Relaxed surfaces of In4SnBi4 (I4/m)

Miller indices refer to the conventional cell with roughly a = 10.7 Å, c = 4.7 Å. A slab's termination, or an adsorbate's site, needn't be the most stable one. Unless it was free, the lattice is the bulk crystal's, which may come from another functional.

A (301) slab with N added as an adsorbate (Bi12In12NSn3), relaxed in RPBE with the first 17 atoms held:
28
Lattice="10.4062 0 0 4.6265 9.3212 0 0 0 20.6446" pbc="T T F"
In 4.055 0.14 5.851
Bi 4.448 3.216 5.946
In 11.662 3.079 6.082
Bi 7.667 3.747 6.117
In 11.839 9.142 6.227
In 3.331 6.193 6.332
Bi 10.323 5.918 6.427
Bi 6.789 6.92 6.445
Sn 10.326 0.171 6.495
Bi 5.284 1.039 8.848
In 8.781 1.184 8.976
Bi 1.737 1.413 9.015
In 8.526 7.293 9.045
Bi 7.127 4.083 9.13
Sn 11.948 7.409 9.072
In 4.965 7.524 9.1
In 10.489 4.312 9.168
Bi 3.688 4.252 8.953
Bi 13.227 8.888 11.735
In 12.277 5.546 11.794
Sn 8.972 5.676 11.78
Bi 6.037 8.186 11.832
In 9.461 9.079 11.881
Bi 1.418 2.317 12.042
N 7.332 4.382 11.967
In 7.119 2.246 12.149
In 5.274 5.181 12.132
Bi 4.155 2.585 13.365

A (301) slab with O added as an adsorbate (Bi12In12OSn3), relaxed in RPBE with the first 17 atoms held:
28
Lattice="10.4062 0 0 4.6265 9.3212 0 0 0 20.6446" pbc="T T F"
In 4.055 0.14 5.851
Bi 4.448 3.216 5.946
In 11.662 3.079 6.082
Bi 7.667 3.747 6.117
In 11.839 9.142 6.227
In 3.331 6.193 6.332
Bi 10.323 5.918 6.427
Bi 6.789 6.92 6.445
Sn 10.326 0.171 6.495
Bi 5.284 1.039 8.848
In 8.781 1.184 8.976
Bi 1.737 1.413 9.015
In 8.526 7.293 9.045
Bi 7.127 4.083 9.13
Sn 11.948 7.409 9.072
In 4.965 7.524 9.1
In 10.489 4.312 9.168
Bi 3.775 4.192 8.949
Bi 6.524 8.067 11.725
Bi 13.426 8.732 11.683
Sn 8.544 5.546 11.812
In 12.049 5.476 11.847
In 7.768 2.386 11.993
In 4.736 5.408 12.039
Bi 1.687 2.178 12.086
In 10.14 8.69 12.09
O 10.235 6.46 12.603
Bi 4.654 2.447 12.76

A (301) slab with O added as an adsorbate (Bi12In12OSn3), relaxed in RPBE with the first 17 atoms held:
28
Lattice="10.4062 0 0 4.6265 9.3212 0 0 0 20.6446" pbc="T T F"
In 4.055 0.14 5.851
Bi 4.448 3.216 5.946
In 11.662 3.079 6.082
Bi 7.667 3.747 6.117
In 11.839 9.142 6.227
In 3.331 6.193 6.332
Bi 10.323 5.918 6.427
Bi 6.789 6.92 6.445
Sn 10.326 0.171 6.495
Bi 5.284 1.039 8.848
In 8.781 1.184 8.976
Bi 1.737 1.413 9.015
In 8.526 7.293 9.045
Bi 7.127 4.083 9.13
Sn 11.948 7.409 9.072
In 4.965 7.524 9.1
In 10.489 4.312 9.168
Bi 3.784 4.231 9.249
In 12.145 5.576 11.734
Bi 6.768 7.892 11.672
In 10.02 8.894 11.831
Bi 13.471 8.955 11.763
Sn 9.102 5.47 11.911
Bi 1.067 1.578 12.015
In 7.284 2.298 12.116
Bi 4.221 2.658 12.275
In 4.681 5.684 12.584
O 8.429 3.862 12.883

A (301) slab with O added as an adsorbate (Bi12In12OSn3), relaxed in RPBE with the first 17 atoms held:
28
Lattice="10.4062 0 0 4.6265 9.3212 0 0 0 20.6446" pbc="T T F"
In 4.055 0.14 5.851
Bi 4.448 3.216 5.946
In 11.662 3.079 6.082
Bi 7.667 3.747 6.117
In 11.839 9.142 6.227
In 3.331 6.193 6.332
Bi 10.323 5.918 6.427
Bi 6.789 6.92 6.445
Sn 10.326 0.171 6.495
Bi 5.284 1.039 8.848
In 8.781 1.184 8.976
Bi 1.737 1.413 9.015
In 8.526 7.293 9.045
Bi 7.127 4.083 9.13
Sn 11.948 7.409 9.072
In 4.965 7.524 9.1
In 10.489 4.312 9.168
Bi 3.768 4.211 9.119
Sn 9.336 5.748 11.767
Bi 6.365 8.04 11.808
Bi 13.441 8.983 11.763
In 12.526 5.734 11.891
In 9.592 9.259 11.918
Bi 1.233 1.816 12.046
In 7.254 2.453 12.011
Bi 4.093 3.231 12.351
O 7.921 4.481 12.645
In 6.21 5.399 13.864

A (301) slab with CO added as an adsorbate (Bi12CIn12OSn3), relaxed in RPBE with the first 17 atoms held:
29
Lattice="10.4062 0 0 4.6265 9.3212 0 0 0 20.6446" pbc="T T F"
In 4.055 0.14 5.851
Bi 4.448 3.216 5.946
In 11.662 3.079 6.082
Bi 7.667 3.747 6.117
In 11.839 9.142 6.227
In 3.331 6.193 6.332
Bi 10.323 5.918 6.427
Bi 6.789 6.92 6.445
Sn 10.326 0.171 6.495
Bi 5.284 1.039 8.848
In 8.781 1.184 8.976
Bi 1.737 1.413 9.015
In 8.526 7.293 9.045
Bi 7.127 4.083 9.13
Sn 11.948 7.409 9.072
In 4.965 7.524 9.1
In 10.489 4.312 9.168
Bi 3.681 4.323 9.103
Sn 8.95 5.478 11.631
Bi 6.582 8.048 11.685
Bi 13.526 8.876 11.719
In 12.216 5.505 11.845
In 10.138 8.705 11.829
Bi 1.108 1.992 12.008
In 7.586 2.454 12.078
In 5.167 5.245 12.071
Bi 4.311 2.318 12.364
C 8.538 3.7 16.328
O 8.389 4.63 16.972
